Relaxed crystal structures

Li2CuO2 (P21/c), relaxed in r2SCAN+rVV10:
{"group": "P2_1/c", "cell": {"a": 4.681, "b": 3.414, "c": 5.603, "beta": 107.47}, "sites": [["Cu", "2a", 0, 0, 0], ["O", "4e", 0.2575, 0.261, 0.313], ["Li", "4e", 0.4499, 0.7624, 0.3632]]}
